Relaxed structures: F-43m ZnSe(110) on Fd-3m Si(100)

2 cells of ZnSe(110) on 3 of Si(100), with [1-10] along [011]; the film is strained by +2.1% and −3.8% in the plane and +0.1% along its normal. The learned potential PET-MAD placed the film on the substrate, for up to three pairs of terminations. DFT then relaxed up to 6 Å on each side of the interface, with the rest of the substrate held and the rest of the film rigid, and the same atoms of each slab alone.

The interface (6 H, 20 Se, 51 Si and 20 Zn atoms), relaxed in r2SCAN+rVV10:
97
Lattice="3.8403 0 0 0 11.5209 0 0 0 57.6" pbc="T T F"
H 1.923 1.66 7.296
H 1.923 5.5 7.296
H 1.923 9.34 7.296
H 1.915 3.691 8.446
H 1.915 7.531 8.446
H 1.915 11.371 8.446
Si 1.92 2.223 8.669
Si 1.92 6.063 8.669
Si 1.92 9.904 8.669
Si 3.839 1.896 9.961
Si 3.839 5.736 9.961
Si 3.839 9.576 9.961
Si 0 3.818 11.317
Si 0 7.658 11.317
Si 0 11.498 11.317
Si 1.92 0.002 12.673
Si 1.92 3.842 12.673
Si 1.92 7.683 12.673
Si 1.92 1.92 14.028
Si 1.92 5.76 14.028
Si 1.92 9.601 14.028
Si 0 1.92 15.385
Si 0 5.76 15.385
Si 0 9.601 15.385
Si 0 0 16.743
Si 0 3.84 16.743
Si 0 7.681 16.743
Si 1.92 0 18.101
Si 1.92 3.84 18.101
Si 1.92 7.681 18.101
Si 1.92 1.92 19.459
Si 1.92 5.76 19.459
Si 1.92 9.601 19.459
Si 0 1.92 20.816
Si 0 5.76 20.816
Si 0 9.601 20.816
Si 0 0 22.174
Si 0 3.84 22.174
Si 0 7.681 22.174
Si 1.92 0 23.532
Si 1.92 3.84 23.532
Si 1.92 7.681 23.532
Si 1.92 1.92 24.89
Si 1.92 5.76 24.89
Si 1.92 9.601 24.89
Si 0.001 9.604 26.238
Si 3.818 1.883 26.254
Si 0.023 5.779 26.27
Si 3.837 3.817 27.581
Si 0.241 7.725 27.62
Si 3.615 11.482 27.64
Si 1.916 3.751 28.951
Si 2.219 7.816 29.009
Si 1.635 11.443 29.041
Si 2.197 5.757 30.065
Si 1.726 1.893 30.34
Si 1.585 9.551 30.559
Zn 3.654 1.652 31.827
Zn 0.565 7.878 32.082
Se 2.885 10.773 32.15
Se 2.446 6.109 32.319
Se 0.293 2.746 34.01
Zn 2.226 4.25 34.062
Se 0.484 8.526 34.438
Zn 2.39 9.97 34.374
Zn 0.357 1.439 36.126
Se 2.334 5.542 36.154
Se 2.287 11.493 36.229
Zn 0.427 7.001 36.27
Se 0.386 2.75 38.189
Zn 2.306 4.227 38.189
Se 0.386 8.511 38.189
Zn 2.306 9.988 38.189
Zn 0.386 1.347 40.186
Se 2.306 5.63 40.186
Zn 0.386 7.107 40.186
Se 2.306 11.391 40.186
Se 0.386 2.75 42.184
Zn 2.306 4.227 42.184
Se 0.386 8.511 42.184
Zn 2.306 9.988 42.184
Zn 0.386 1.347 44.182
Se 2.306 5.63 44.182
Zn 0.386 7.107 44.182
Se 2.306 11.391 44.182
Zn 2.308 4.216 46.148
Zn 2.308 9.977 46.148
Se 0.387 2.73 46.198
Se 0.387 8.49 46.198
Se 2.306 5.638 48.144
Se 2.306 11.398 48.144
Zn 0.388 1.366 48.264
Zn 0.388 7.126 48.264
Zn 2.303 3.817 49.671
Zn 2.303 9.578 49.671
Se 0.384 2.629 50.334
Se 0.384 8.389 50.334

The strained slab of F-43m ZnSe(110) alone (20 Se and 20 Zn atoms), relaxed in r2SCAN+rVV10:
40
Lattice="3.8403 0 0 0 11.5209 0 0 0 32" pbc="T T F"
Se 2.313 5.498 6.852
Se 2.313 11.259 6.852
Zn 0.392 0.927 7.514
Zn 0.392 6.687 7.514
Zn 2.318 4.236 8.921
Zn 2.318 9.996 8.921
Se 0.396 2.747 9.042
Se 0.396 8.508 9.042
Zn 0.398 1.325 11.036
Se 2.317 5.599 10.989
Zn 0.398 7.086 11.036
Se 2.317 11.36 10.989
Se 0.396 2.74 13.003
Zn 2.316 4.217 13.004
Se 0.396 8.501 13.003
Zn 2.316 9.978 13.004
Zn 0.396 1.337 15.001
Se 2.316 5.62 15.001
Zn 0.396 7.097 15.001
Se 2.316 11.381 15.001
Se 0.396 2.74 16.999
Zn 2.316 4.217 16.999
Se 0.396 8.501 16.999
Zn 2.316 9.978 16.999
Zn 0.396 1.337 18.997
Se 2.316 5.62 18.997
Zn 0.396 7.097 18.997
Se 2.316 11.381 18.997
Se 0.397 2.72 21.012
Zn 2.318 4.207 20.963
Se 0.397 8.48 21.012
Zn 2.318 9.967 20.963
Se 2.316 5.628 22.959
Se 2.316 11.388 22.959
Zn 0.398 1.356 23.078
Zn 0.398 7.116 23.078
Zn 2.312 3.807 24.486
Zn 2.312 9.568 24.486
Se 0.394 2.619 25.148
Se 0.394 8.379 25.148
